Relaxed surfaces of TaNb4C5 (Immm)

Miller indices refer to the conventional cell with roughly a = 3.2 Å, b = 4.5 Å, c = 16.0 Å. A slab's termination, or an adsorbate's site, needn't be the most stable one. Unless it was free, the lattice is the bulk crystal's, which may come from another functional.

A (105) slab (20 C, 16 Nb and 4 Ta atoms), relaxed in RPBE:
40
Lattice="4.5056 0 0 -2.2528 11.2508 0 0 0 21.6745" pbc="T T F"
C 2.253 0.004 7.409
C 0 2.24 7.417
C 2.253 4.503 7.415
C 0 6.757 7.416
C 2.253 9.019 7.437
Ta 0 0.005 7.598
Nb 2.253 2.26 7.602
Nb 0 4.503 7.6
Nb 2.253 6.752 7.612
Nb 0 9.004 7.604
C 2.253 2.261 9.659
C 0 4.498 9.653
C 2.253 6.767 9.68
C 0 9.007 9.66
C 2.253 11.244 9.65
Nb 2.253 0.017 9.79
Nb 0 2.247 9.78
Nb 2.253 4.513 9.77
Nb 0 6.746 9.771
Ta 2.253 9.004 9.777
Nb 2.253 2.264 11.895
Nb 0 4.494 11.885
Ta 2.253 6.757 11.897
Nb 0 9.016 11.904
Nb 2.253 11.249 11.905
C 2.253 0.013 12.022
C 0 2.25 12.016
C 2.253 4.518 12.024
C 0 6.755 12.014
C 2.253 8.995 11.994
Nb 2.253 0.008 14.074
Nb 0 2.251 14.072
Ta 2.253 4.506 14.076
Nb 0 6.758 14.071
Nb 2.253 9.01 14.062
C 2.253 6.742 14.238
C 0 0.008 14.26
C 2.253 2.271 14.258
C 0 4.506 14.266
C 0 9.005 14.258

A (105) slab with H added as an adsorbate (40 C, 1 H, 32 Nb and 8 Ta atoms), relaxed in RPBE with the first 40 atoms held:
81
Lattice="9.0113 0 0 -2.2528 11.2508 0 0 0 21.6745" pbc="T T F"
C 2.253 0.004 6.159
C 6.758 0.004 6.159
C 0 2.24 6.167
C 4.506 2.24 6.167
C 2.253 4.503 6.165
C 6.758 4.503 6.165
C 0 6.757 6.166
C 4.506 6.757 6.166
C 2.253 9.019 6.187
C 6.758 9.019 6.187
Ta 0 0.005 6.348
Ta 4.506 0.005 6.348
Nb 2.253 2.26 6.352
Nb 6.758 2.26 6.352
Nb 0 4.503 6.35
Nb 4.506 4.503 6.35
Nb 2.253 6.752 6.362
Nb 6.758 6.752 6.362
Nb 0 9.004 6.354
Nb 4.506 9.004 6.354
C 2.253 2.261 8.409
C 6.758 2.261 8.409
C 0 4.498 8.403
C 4.506 4.498 8.403
C 2.253 6.767 8.43
C 6.758 6.767 8.43
C 0 9.007 8.41
C 4.506 9.007 8.41
C 2.253 11.244 8.4
C 6.758 11.244 8.4
Nb 2.253 0.017 8.54
Nb 6.758 0.017 8.54
Nb 0 2.247 8.53
Nb 4.506 2.247 8.53
Nb 2.253 4.513 8.52
Nb 6.758 4.513 8.52
Nb 0 6.746 8.521
Nb 4.506 6.746 8.521
Ta 2.253 9.004 8.527
Ta 6.758 9.004 8.527
Nb 4.52 0.009 10.648
Nb 6.757 2.243 10.637
Nb 0.067 4.494 10.646
Nb 4.44 4.492 10.646
Ta 6.761 6.768 10.639
Nb -0.012 9.012 10.645
Nb 2.257 2.322 10.657
Ta 2.248 6.704 10.658
C 2.25 8.985 10.74
Nb 4.518 9.035 10.65
C 6.761 8.992 10.745
Nb 6.744 11.237 10.653
C 2.256 0.021 10.764
C 6.756 0.013 10.771
C 0 2.25 10.767
C 4.507 2.255 10.769
C 2.254 4.519 10.751
C 6.758 4.516 10.761
C -0.001 6.753 10.768
C 4.506 6.757 10.766
Nb 2.257 0.008 12.809
Nb 6.756 0.003 12.829
Nb -0.007 2.245 12.821
Nb 4.515 2.247 12.826
Ta 6.759 4.506 12.804
Nb -0.008 6.763 12.826
Nb 4.512 6.765 12.82
Nb 2.248 9.009 12.8
Nb 6.761 9.013 12.816
C 0 0.007 13.004
C 4.505 0.009 13.002
C 2.252 2.261 12.985
C 6.759 2.272 13.003
C -0.01 4.505 12.996
Ta 2.254 4.503 13.009
C 4.516 4.507 12.996
C 6.758 6.741 12.985
C 2.254 6.756 12.968
C 0.001 9.005 13
C 4.505 9.007 13.002
H 2.255 4.519 14.84

A (105) slab with H added as an adsorbate (40 C, 1 H, 32 Nb and 8 Ta atoms), relaxed in RPBE with the first 40 atoms held:
81
Lattice="9.0113 0 0 -2.2528 11.2508 0 0 0 21.6745" pbc="T T F"
C 2.253 0.004 6.159
C 6.758 0.004 6.159
C 0 2.24 6.167
C 4.506 2.24 6.167
C 2.253 4.503 6.165
C 6.758 4.503 6.165
C 0 6.757 6.166
C 4.506 6.757 6.166
C 2.253 9.019 6.187
C 6.758 9.019 6.187
Ta 0 0.005 6.348
Ta 4.506 0.005 6.348
Nb 2.253 2.26 6.352
Nb 6.758 2.26 6.352
Nb 0 4.503 6.35
Nb 4.506 4.503 6.35
Nb 2.253 6.752 6.362
Nb 6.758 6.752 6.362
Nb 0 9.004 6.354
Nb 4.506 9.004 6.354
C 2.253 2.261 8.409
C 6.758 2.261 8.409
C 0 4.498 8.403
C 4.506 4.498 8.403
C 2.253 6.767 8.43
C 6.758 6.767 8.43
C 0 9.007 8.41
C 4.506 9.007 8.41
C 2.253 11.244 8.4
C 6.758 11.244 8.4
Nb 2.253 0.017 8.54
Nb 6.758 0.017 8.54
Nb 0 2.247 8.53
Nb 4.506 2.247 8.53
Nb 2.253 4.513 8.52
Nb 6.758 4.513 8.52
Nb 0 6.746 8.521
Nb 4.506 6.746 8.521
Ta 2.253 9.004 8.527
Ta 6.758 9.004 8.527
Nb 2.239 2.251 10.636
Nb 6.774 2.268 10.64
Nb -0.01 4.478 10.63
Nb 4.517 4.5 10.624
Ta 6.755 6.752 10.64
Nb 0.002 0.015 10.65
Ta 2.257 6.807 10.659
Nb 0.066 9.022 10.665
C 2.252 8.992 10.726
Nb 4.44 9.02 10.665
C 6.759 8.997 10.737
Nb 2.25 11.192 10.665
C 2.252 0.009 10.775
C 6.76 0.012 10.773
C 4.504 2.243 10.759
C 0.003 2.251 10.766
C 2.256 4.525 10.766
C 6.756 4.52 10.774
C -0.002 6.755 10.767
C 4.507 6.759 10.77
Nb 2.246 0.01 12.831
Nb 6.767 0.011 12.826
Nb 0.004 2.254 12.827
Nb 4.505 2.251 12.807
Ta 2.257 4.509 12.813
Ta 6.756 4.505 12.828
Nb -0.006 6.754 12.821
Nb 4.51 6.756 12.828
Nb 6.758 9.01 12.793
C 0 0.008 13.004
C 4.506 0.018 12.997
C 2.253 2.271 13
C 6.758 2.273 13.002
C 0.001 4.504 13.009
C 4.505 4.506 13.007
C 2.253 6.729 12.973
C 6.76 6.744 12.985
C -0.01 9.004 12.99
Nb 2.251 9.012 12.986
C 4.517 9.006 12.99
H 2.254 8.979 14.825

A (105) slab with OH added as an adsorbate (40 C, 1 H, 32 Nb, 1 O and 8 Ta atoms), relaxed in RPBE with the first 40 atoms held:
82
Lattice="9.0113 0 0 -2.2528 11.2508 0 0 0 21.6745" pbc="T T F"
C 2.253 0.004 6.159
C 6.758 0.004 6.159
C 0 2.24 6.167
C 4.506 2.24 6.167
C 2.253 4.503 6.165
C 6.758 4.503 6.165
C 0 6.757 6.166
C 4.506 6.757 6.166
C 2.253 9.019 6.187
C 6.758 9.019 6.187
Ta 0 0.005 6.348
Ta 4.506 0.005 6.348
Nb 2.253 2.26 6.352
Nb 6.758 2.26 6.352
Nb 0 4.503 6.35
Nb 4.506 4.503 6.35
Nb 2.253 6.752 6.362
Nb 6.758 6.752 6.362
Nb 0 9.004 6.354
Nb 4.506 9.004 6.354
C 2.253 2.261 8.409
C 6.758 2.261 8.409
C 0 4.498 8.403
C 4.506 4.498 8.403
C 2.253 6.767 8.43
C 6.758 6.767 8.43
C 0 9.007 8.41
C 4.506 9.007 8.41
C 2.253 11.244 8.4
C 6.758 11.244 8.4
Nb 2.253 0.017 8.54
Nb 6.758 0.017 8.54
Nb 0 2.247 8.53
Nb 4.506 2.247 8.53
Nb 2.253 4.513 8.52
Nb 6.758 4.513 8.52
Nb 0 6.746 8.521
Nb 4.506 6.746 8.521
Ta 2.253 9.004 8.527
Ta 6.758 9.004 8.527
Nb 4.519 0.005 10.646
Nb 6.757 2.244 10.634
Nb 4.433 4.494 10.645
Ta 6.761 6.768 10.637
Nb -0.009 9.016 10.643
Nb 4.515 9.037 10.649
Nb 2.257 2.323 10.657
Nb 0.075 4.494 10.651
Ta 2.249 6.703 10.658
C 2.25 8.987 10.738
C 6.761 8.992 10.744
Nb 6.745 11.236 10.651
C 2.256 0.02 10.762
C 6.756 0.013 10.77
C 0 2.251 10.763
C 4.508 2.255 10.765
C 2.255 4.519 10.791
C 6.76 4.516 10.76
C -0.002 6.753 10.765
C 4.507 6.758 10.763
Nb 2.255 0.005 12.807
Nb 6.757 0.004 12.827
Nb -0.008 2.24 12.814
Nb 4.516 2.243 12.82
Ta 6.758 4.507 12.8
Nb -0.01 6.77 12.818
Nb 4.513 6.768 12.815
Nb 2.25 9.013 12.798
Nb 6.758 9.013 12.814
C 0.001 0.007 13.007
C 4.503 0.011 13.003
C 2.252 2.254 12.964
C 6.758 2.274 13.002
C -0.01 4.505 13.001
C 4.513 4.507 12.994
C 6.758 6.74 12.985
C 2.254 6.762 12.951
C 0.003 9.004 13.001
C 4.504 9.007 13.003
Ta 2.258 4.504 13.147
O 2.278 4.515 15.115
H 1.47 4.471 15.644

A (105) slab with OH added as an adsorbate (40 C, 1 H, 32 Nb, 1 O and 8 Ta atoms), relaxed in RPBE with the first 40 atoms held:
82
Lattice="9.0113 0 0 -2.2528 11.2508 0 0 0 21.6745" pbc="T T F"
C 2.253 0.004 6.159
C 6.758 0.004 6.159
C 0 2.24 6.167
C 4.506 2.24 6.167
C 2.253 4.503 6.165
C 6.758 4.503 6.165
C 0 6.757 6.166
C 4.506 6.757 6.166
C 2.253 9.019 6.187
C 6.758 9.019 6.187
Ta 0 0.005 6.348
Ta 4.506 0.005 6.348
Nb 2.253 2.26 6.352
Nb 6.758 2.26 6.352
Nb 0 4.503 6.35
Nb 4.506 4.503 6.35
Nb 2.253 6.752 6.362
Nb 6.758 6.752 6.362
Nb 0 9.004 6.354
Nb 4.506 9.004 6.354
C 2.253 2.261 8.409
C 6.758 2.261 8.409
C 0 4.498 8.403
C 4.506 4.498 8.403
C 2.253 6.767 8.43
C 6.758 6.767 8.43
C 0 9.007 8.41
C 4.506 9.007 8.41
C 2.253 11.244 8.4
C 6.758 11.244 8.4
Nb 2.253 0.017 8.54
Nb 6.758 0.017 8.54
Nb 0 2.247 8.53
Nb 4.506 2.247 8.53
Nb 2.253 4.513 8.52
Nb 6.758 4.513 8.52
Nb 0 6.746 8.521
Nb 4.506 6.746 8.521
Ta 2.253 9.004 8.527
Ta 6.758 9.004 8.527
Nb 0.002 0.012 10.648
Nb 2.242 2.255 10.635
Nb 6.772 2.269 10.638
Nb -0.008 4.478 10.627
Nb 4.515 4.497 10.624
Ta 6.755 6.753 10.637
Ta 2.257 6.815 10.661
Nb 0.063 9.022 10.66
Nb 4.444 9.022 10.66
C 6.759 8.996 10.732
Nb 2.25 11.19 10.665
C 2.252 0.011 10.771
C 6.76 0.013 10.769
C 4.505 2.245 10.757
C 0.003 2.251 10.766
C 2.255 4.528 10.766
C 6.758 4.518 10.773
C -0.001 6.755 10.762
C 4.507 6.758 10.765
C 2.253 8.996 10.776
Nb 2.244 0.014 12.823
Nb 6.768 0.012 12.819
Nb 0.002 2.253 12.824
Nb 4.507 2.256 12.805
Ta 2.254 4.501 12.812
Ta 6.759 4.504 12.825
Nb -0.008 6.751 12.812
Nb 4.515 6.752 12.818
Nb 6.757 9.009 12.788
C 0 0.004 13.002
C 4.506 0.011 12.988
C 2.256 2.269 13.001
C 6.756 2.272 13.005
C 0.002 4.506 13.013
C 4.504 4.505 13.01
C 2.254 6.731 12.974
C 6.76 6.744 12.988
C -0.016 9.005 12.968
C 4.523 9.006 12.964
Nb 2.252 9.019 13.14
O 2.258 8.982 15.115
H 2.268 8.145 15.599

A (010) slab (20 C, 16 Nb and 4 Ta atoms), relaxed in RPBE:
40
Lattice="3.1797 0 0 0 15.9236 0 0 0 21.6585" pbc="T T F"
C 1.59 1.571 7.415
C 1.59 4.768 7.407
C 1.59 7.962 7.413
C 1.59 11.156 7.407
C 1.59 14.352 7.415
Ta 0 0 7.617
Nb 0 3.174 7.598
Nb 0 6.363 7.586
Nb 0 9.561 7.586
Nb 0 12.749 7.598
C 0 6.386 9.643
C 0 9.538 9.643
C 0 0 9.674
C 0 3.195 9.651
C 0 12.729 9.651
Nb 1.59 1.607 9.789
Nb 1.59 4.785 9.766
Ta 1.59 7.962 9.751
Nb 1.59 11.138 9.766
Nb 1.59 14.316 9.789
Ta 0 0 11.907
Nb 0 3.177 11.892
Nb 0 6.354 11.87
Nb 0 9.569 11.87
Nb 0 12.747 11.892
C 1.59 1.576 12.015
C 1.59 4.767 12.007
C 1.59 7.962 11.984
C 1.59 11.157 12.007
C 1.59 14.348 12.015
Ta 1.59 7.962 14.042
Nb 1.59 1.599 14.073
Nb 1.59 4.788 14.061
Nb 1.59 11.136 14.061
Nb 1.59 14.325 14.073
C 0 0 14.245
C 0 6.39 14.243
C 0 9.533 14.243
C 0 3.194 14.251
C 0 12.73 14.251

A (010) slab with H added as an adsorbate (40 C, 1 H, 32 Nb and 8 Ta atoms), relaxed in RPBE with the first 40 atoms held:
81
Lattice="6.3594 0 0 0 15.9236 0 0 0 21.6585" pbc="T T F"
C 1.59 1.571 6.165
C 4.77 1.571 6.165
C 1.59 4.768 6.157
C 4.77 4.768 6.157
C 1.59 7.962 6.163
C 4.77 7.962 6.163
C 1.59 11.156 6.157
C 4.77 11.156 6.157
C 1.59 14.352 6.165
C 4.77 14.352 6.165
Nb 0 3.174 6.348
Nb 3.18 3.174 6.348
Nb 0 6.363 6.336
Nb 3.18 6.363 6.336
Nb 0 9.561 6.336
Nb 3.18 9.561 6.336
Nb 0 12.749 6.348
Nb 3.18 12.749 6.348
Ta 0 0 6.367
Ta 3.18 0 6.367
C 0 0 8.424
C 3.18 0 8.424
C 0 3.195 8.401
C 3.18 3.195 8.401
C 0 6.386 8.393
C 3.18 6.386 8.393
C 0 9.538 8.393
C 3.18 9.538 8.393
C 0 12.729 8.401
C 3.18 12.729 8.401
Nb 1.59 1.607 8.539
Nb 4.77 1.607 8.539
Nb 1.59 4.785 8.516
Nb 4.77 4.785 8.516
Ta 1.59 7.962 8.501
Ta 4.77 7.962 8.501
Nb 1.59 11.138 8.516
Nb 4.77 11.138 8.516
Nb 1.59 14.316 8.539
Nb 4.77 14.316 8.539
Nb 0.01 3.169 10.638
Nb 3.17 3.169 10.638
Nb 0.056 6.398 10.638
Nb 3.124 6.398 10.638
Nb 0.056 9.525 10.638
Nb 3.124 9.525 10.638
Nb 0.01 12.754 10.638
Nb 3.169 12.754 10.638
Ta 3.183 0 10.657
Ta 6.356 0 10.657
C 4.77 4.786 10.747
C 1.59 7.962 10.717
C 4.77 7.962 10.74
C 4.77 11.138 10.747
C 1.59 1.572 10.764
C 4.77 1.58 10.759
C 1.59 4.766 10.757
C 1.59 11.158 10.757
C 4.77 14.343 10.759
C 1.59 14.352 10.764
Nb 1.59 1.599 12.826
Nb 4.77 1.604 12.819
Nb 1.59 4.78 12.816
Nb 4.77 4.791 12.789
Ta 4.77 7.962 12.799
Nb 1.59 11.144 12.816
Nb 4.77 11.134 12.789
Nb 1.59 14.325 12.826
Nb 4.77 14.319 12.819
C 0 0 12.991
C 3.18 0 12.991
C 0 3.192 12.997
C 3.18 3.192 12.997
C 3.189 6.38 12.977
C 6.35 6.38 12.977
Ta 1.59 7.962 12.984
C 3.189 9.544 12.977
C 6.35 9.544 12.977
C 0 12.732 12.997
C 3.18 12.732 12.997
H 1.59 7.961 14.812

A (010) slab with H added as an adsorbate (40 C, 1 H, 32 Nb and 8 Ta atoms), relaxed in RPBE with the first 40 atoms held:
81
Lattice="6.3594 0 0 0 15.9236 0 0 0 21.6585" pbc="T T F"
C 1.59 1.571 6.165
C 4.77 1.571 6.165
C 1.59 4.768 6.157
C 4.77 4.768 6.157
C 1.59 7.962 6.163
C 4.77 7.962 6.163
C 1.59 11.156 6.157
C 4.77 11.156 6.157
C 1.59 14.352 6.165
C 4.77 14.352 6.165
Nb 0 3.174 6.348
Nb 3.18 3.174 6.348
Nb 0 6.363 6.336
Nb 3.18 6.363 6.336
Nb 0 9.561 6.336
Nb 3.18 9.561 6.336
Nb 0 12.749 6.348
Nb 3.18 12.749 6.348
Ta 0 0 6.367
Ta 3.18 0 6.367
C 0 0 8.424
C 3.18 0 8.424
C 0 3.195 8.401
C 3.18 3.195 8.401
C 0 6.386 8.393
C 3.18 6.386 8.393
C 0 9.538 8.393
C 3.18 9.538 8.393
C 0 12.729 8.401
C 3.18 12.729 8.401
Nb 1.59 1.607 8.539
Nb 4.77 1.607 8.539
Nb 1.59 4.785 8.516
Nb 4.77 4.785 8.516
Ta 1.59 7.962 8.501
Ta 4.77 7.962 8.501
Nb 1.59 11.138 8.516
Nb 4.77 11.138 8.516
Nb 1.59 14.316 8.539
Nb 4.77 14.316 8.539
Nb 0.014 3.179 10.644
Nb 3.166 3.179 10.644
Nb 0 6.341 10.617
Nb 3.18 6.341 10.617
Nb 3.228 9.608 10.636
Nb 6.311 9.608 10.636
Ta 3.184 0.005 10.653
Ta 6.355 0.005 10.653
C 1.59 7.975 10.725
C 4.77 7.954 10.735
C 4.77 11.15 10.729
Nb 3.235 12.702 10.66
Nb 6.304 12.702 10.66
C 1.59 1.567 10.76
C 4.77 1.58 10.765
C 1.59 4.772 10.753
C 4.77 4.761 10.759
C 1.59 11.156 10.765
C 1.59 14.329 10.757
C 4.77 14.351 10.767
Nb 1.59 1.591 12.82
Nb 4.77 1.596 12.824
Nb 1.59 4.792 12.813
Nb 4.77 4.785 12.814
Ta 1.59 7.964 12.774
Ta 4.77 7.953 12.797
Nb 1.59 11.136 12.823
Nb 1.59 14.32 12.805
Nb 4.77 14.33 12.83
C 0 0 12.993
C 3.179 0 12.993
C 0.001 3.191 12.997
C 3.179 3.191 12.997
C 0.001 6.386 12.991
C 3.179 6.386 12.991
C 0.007 9.522 12.983
C 3.173 9.522 12.983
Nb 4.77 11.131 12.986
C 0.007 12.738 12.991
C 3.173 12.738 12.991
H 4.77 11.142 14.826

A (010) slab with OH added as an adsorbate (40 C, 1 H, 32 Nb, 1 O and 8 Ta atoms), relaxed in RPBE with the first 40 atoms held:
82
Lattice="6.3594 0 0 0 15.9236 0 0 0 21.6585" pbc="T T F"
C 1.59 1.571 6.165
C 4.77 1.571 6.165
C 1.59 4.768 6.157
C 4.77 4.768 6.157
C 1.59 7.962 6.163
C 4.77 7.962 6.163
C 1.59 11.156 6.157
C 4.77 11.156 6.157
C 1.59 14.352 6.165
C 4.77 14.352 6.165
Nb 0 3.174 6.348
Nb 3.18 3.174 6.348
Nb 0 6.363 6.336
Nb 3.18 6.363 6.336
Nb 0 9.561 6.336
Nb 3.18 9.561 6.336
Nb 0 12.749 6.348
Nb 3.18 12.749 6.348
Ta 0 0 6.367
Ta 3.18 0 6.367
C 0 0 8.424
C 3.18 0 8.424
C 0 3.195 8.401
C 3.18 3.195 8.401
C 0 6.386 8.393
C 3.18 6.386 8.393
C 0 9.538 8.393
C 3.18 9.538 8.393
C 0 12.729 8.401
C 3.18 12.729 8.401
Nb 1.59 1.607 8.539
Nb 4.77 1.607 8.539
Nb 1.59 4.785 8.516
Nb 4.77 4.785 8.516
Ta 1.59 7.962 8.501
Ta 4.77 7.962 8.501
Nb 1.59 11.138 8.516
Nb 4.77 11.138 8.516
Nb 1.59 14.316 8.539
Nb 4.77 14.316 8.539
Nb 0.006 3.169 10.637
Nb 3.173 3.17 10.637
Nb 0.055 6.396 10.632
Nb 3.12 6.401 10.634
Nb 0.061 9.521 10.639
Nb 3.126 9.527 10.63
Nb 0.007 12.754 10.636
Nb 3.175 12.754 10.636
Ta 3.184 0 10.657
Ta 6.355 0.001 10.657
C 4.768 4.784 10.743
C 4.77 7.961 10.733
C 4.773 11.139 10.743
C 1.59 1.572 10.763
C 4.769 1.581 10.76
C 1.59 4.764 10.753
C 1.591 7.961 10.756
C 1.591 11.159 10.753
C 4.77 14.343 10.76
C 1.59 14.352 10.763
Nb 1.59 1.599 12.824
Nb 4.769 1.601 12.818
Nb 1.587 4.777 12.809
Nb 4.768 4.785 12.783
Ta 4.767 7.961 12.787
Nb 1.594 11.147 12.807
Nb 4.771 11.139 12.783
Nb 1.59 14.325 12.824
Nb 4.77 14.322 12.818
C 0 0 12.991
C 3.18 0 12.991
C 3.179 3.191 12.996
C 6.358 3.192 12.995
C 3.187 6.382 12.973
C 6.344 6.375 12.959
C 3.194 9.548 12.957
C 6.351 9.543 12.978
C 0.001 12.733 12.997
C 3.182 12.732 12.996
Ta 1.592 7.96 13.122
O 1.61 7.953 15.09
H 0.908 8.368 15.61

A (010) slab with OH added as an adsorbate (40 C, 1 H, 32 Nb, 1 O and 8 Ta atoms), relaxed in RPBE with the first 40 atoms held:
82
Lattice="6.3594 0 0 0 15.9236 0 0 0 21.6585" pbc="T T F"
C 1.59 1.571 6.165
C 4.77 1.571 6.165
C 1.59 4.768 6.157
C 4.77 4.768 6.157
C 1.59 7.962 6.163
C 4.77 7.962 6.163
C 1.59 11.156 6.157
C 4.77 11.156 6.157
C 1.59 14.352 6.165
C 4.77 14.352 6.165
Nb 0 3.174 6.348
Nb 3.18 3.174 6.348
Nb 0 6.363 6.336
Nb 3.18 6.363 6.336
Nb 0 9.561 6.336
Nb 3.18 9.561 6.336
Nb 0 12.749 6.348
Nb 3.18 12.749 6.348
Ta 0 0 6.367
Ta 3.18 0 6.367
C 0 0 8.424
C 3.18 0 8.424
C 0 3.195 8.401
C 3.18 3.195 8.401
C 0 6.386 8.393
C 3.18 6.386 8.393
C 0 9.538 8.393
C 3.18 9.538 8.393
C 0 12.729 8.401
C 3.18 12.729 8.401
Nb 1.59 1.607 8.539
Nb 4.77 1.607 8.539
Nb 1.59 4.785 8.516
Nb 4.77 4.785 8.516
Ta 1.59 7.962 8.501
Ta 4.77 7.962 8.501
Nb 1.59 11.138 8.516
Nb 4.77 11.138 8.516
Nb 1.59 14.316 8.539
Nb 4.77 14.316 8.539
Nb 0.002 3.185 10.637
Nb 3.18 3.185 10.637
Nb 3.187 6.355 10.619
Nb 6.352 6.355 10.619
Nb 0.007 9.564 10.616
Nb 3.173 9.564 10.616
C 1.59 7.957 10.735
C 4.769 7.969 10.729
C 4.768 11.166 10.743
Nb 0.053 12.778 10.651
Nb 3.121 12.784 10.654
Ta 0.048 15.884 10.675
Ta 3.14 15.889 10.666
C 1.591 1.58 10.764
C 4.773 1.564 10.752
C 1.59 4.772 10.756
C 4.77 4.764 10.752
C 1.59 11.149 10.755
C 4.771 14.344 10.764
C 1.592 14.35 10.795
Nb 1.595 1.607 12.822
Nb 4.771 1.6 12.797
Nb 1.59 4.788 12.812
Nb 4.77 4.788 12.808
Ta 1.59 7.96 12.794
Ta 4.77 7.964 12.788
Nb 1.586 11.129 12.813
Nb 4.768 11.136 12.784
Nb 4.768 14.327 12.821
C 3.195 0.014 12.966
C 6.35 0.009 12.986
C 0.001 3.195 12.998
C 3.182 3.194 12.996
C 3.181 6.39 12.99
C 6.359 6.39 12.99
C 3.179 9.532 12.989
C 6.358 9.532 12.987
C 3.183 12.724 12.988
C 6.347 12.716 12.969
Nb 1.593 14.317 13.138
O 1.585 14.336 15.115
H 0.941 14.849 15.624
